Relaxed point defects in In3AlP4 (P-43m)

Each is one defect in a periodic cell, named by the atoms that it adds and removes. Nearby atoms may have rearranged, and its site needn't be the most stable one. Unless it was free, the lattice is the bulk crystal's, which may come from another functional.

O in place of one P atom (Al6In18OP23, charge -1), loosely relaxed in HSE06:
48
Lattice="-5.7942 -5.7942 5.7942 -5.7942 5.7942 5.7942 -5.7942 0 -11.5883" pbc="T T T"
Al -5.952 0.166 -11.381
In -8.751 -0.119 -8.546
P -7.214 1.385 -7.172
P -10.139 -1.573 -6.938
Al -5.727 0.027 -5.868
Al -11.566 -0.043 -5.753
In -8.707 2.946 -5.791
In -8.622 -3.238 -5.369
O -11.014 -4.519 -4.462
P -7.074 -1.363 -4.463
P -10.188 1.397 -4.397
P -4.393 1.431 -4.439
In -11.654 -3.073 -3.06
In -8.631 -0.03 -2.953
In -2.925 0.018 -2.914
In -11.547 2.96 -2.876
In -14.481 0.014 -2.808
P -10.08 4.622 -1.592
P -10.168 -1.511 -1.537
P -4.387 -1.37 -1.358
P -12.913 1.41 -1.368
P -7.172 1.399 -1.398
P -16.07 -1.259 -1.248
Al -11.524 -0.067 -0.11
In -8.694 3.008 -0.112
In -8.627 -2.901 -0.042
Al -5.784 0.033 0.036
P -12.944 -1.344 1.343
P -10.168 1.412 1.292
P -7.149 -1.389 1.408
P -1.466 -1.419 1.439
P -7.181 4.423 1.392
P -4.409 1.381 1.493
In -14.448 0.436 2.516
In -11.598 -2.862 2.875
In -8.678 0.039 2.865
In -11.539 2.918 2.886
In -5.778 -2.887 2.989
In -5.792 2.964 2.976
P -7.253 -4.394 4.411
P -10.204 -1.353 4.398
P -12.905 1.387 4.395
P -7.161 1.372 4.435
In -8.741 -2.893 5.811
Al -11.577 0.022 5.814
In -8.71 2.862 5.823
P -7.223 -1.386 7.204
P -10.21 1.379 7.246

O in place of one P atom (Al6In18OP23, charge -3), loosely relaxed in HSE06:
48
Lattice="-5.7942 -5.7942 5.7942 -5.7942 5.7942 5.7942 -5.7942 0 -11.5883" pbc="T T T"
In -8.735 -0.084 -8.577
P -7.24 1.406 -7.188
P -10.11 -1.561 -6.998
Al -5.853 0.003 -5.841
In -8.681 2.942 -5.765
Al -11.548 -0.095 -5.746
In -8.775 -3.422 -5.407
O -10.893 -4.343 -5.13
P -4.477 1.452 -4.491
P -7.211 -1.378 -4.446
P -10.205 1.402 -4.404
P -12.798 -1.566 -4.317
In -11.194 -3.421 -2.983
In -3.025 0.003 -3.016
In -5.832 -2.835 -2.89
In -14.351 -0.091 -2.911
In -8.671 0.012 -2.891
In -11.565 2.949 -2.886
P -10.148 4.571 -1.499
P -10.225 -1.352 -1.409
P -4.409 -1.358 -1.358
P -12.953 1.403 -1.412
P -7.159 1.436 -1.375
In -8.755 2.96 -0.082
In -8.684 -2.81 -0.019
Al -11.586 0.008 -0.014
Al -5.781 0.054 0.026
P -7.133 -1.351 1.422
P -1.38 -1.323 1.375
P -13.07 -1.237 1.442
P -10.21 1.434 1.394
P -4.378 1.392 1.431
P -7.195 4.406 1.371
In -14.618 0.646 2.735
In -11.647 -2.816 2.847
In -8.689 0.036 2.907
In -5.788 2.918 2.923
In -5.753 -2.885 2.967
P -7.334 -4.408 4.247
P -10.201 -1.378 4.431
P -12.906 1.445 4.498
P -7.147 1.367 4.455
Al -5.903 -5.648 5.678
In -8.629 -2.882 5.819
Al -11.557 0.03 5.832
In -8.669 2.913 5.828
P -10.144 1.369 7.24
P -10.219 -1.332 10.212

O in place of one P atom (Al6In18OP23, charge -2, atomic moments summing to 0.5 μB), loosely relaxed in HSE06:
48
Lattice="-5.7942 -5.7942 5.7942 -5.7942 5.7942 5.7942 -5.7942 0 -11.5883" pbc="T T T"
In -8.72 -0.07 -8.598
P -7.194 1.406 -7.204
P -10.133 -1.526 -7.025
Al -11.558 -0.068 -5.753
Al -5.85 -0.012 -5.83
In -8.673 2.947 -5.779
In -8.832 -3.321 -5.46
O -10.844 -4.35 -5.066
P -4.484 1.442 -4.47
P -7.221 -1.418 -4.44
P -10.201 1.405 -4.403
P -12.829 -1.532 -4.337
In -11.25 -3.314 -3.039
In -3.009 0.01 -2.992
In -5.818 -2.865 -2.886
In -14.367 -0.074 -2.894
In -8.679 -0.007 -2.898
In -11.577 2.951 -2.879
P -10.156 4.563 -1.487
P -10.218 -1.396 -1.42
P -4.41 -1.367 -1.366
P -16.011 -1.328 -1.368
P -12.968 1.404 -1.369
P -7.172 1.421 -1.388
In -8.726 2.968 -0.073
In -8.677 -2.846 -0.012
Al -11.581 -0.008 -0.017
Al -5.786 0.045 0.019
P -7.145 -1.359 1.411
P -1.374 -1.325 1.375
P -13.061 -1.242 1.435
P -10.196 1.427 1.373
P -4.386 1.39 1.431
P -7.188 4.417 1.382
In -14.614 0.553 2.752
In -5.763 -2.886 2.949
In -11.643 -2.813 2.868
In -8.685 0.034 2.901
In -5.79 2.922 2.927
P -7.308 -4.407 4.274
P -10.195 -1.371 4.429
P -7.152 1.374 4.448
P -12.906 1.418 4.493
Al -5.877 -5.642 5.711
In -8.647 -2.888 5.811
Al -11.547 0.028 5.84
In -8.669 2.915 5.821
P -10.137 1.375 7.242
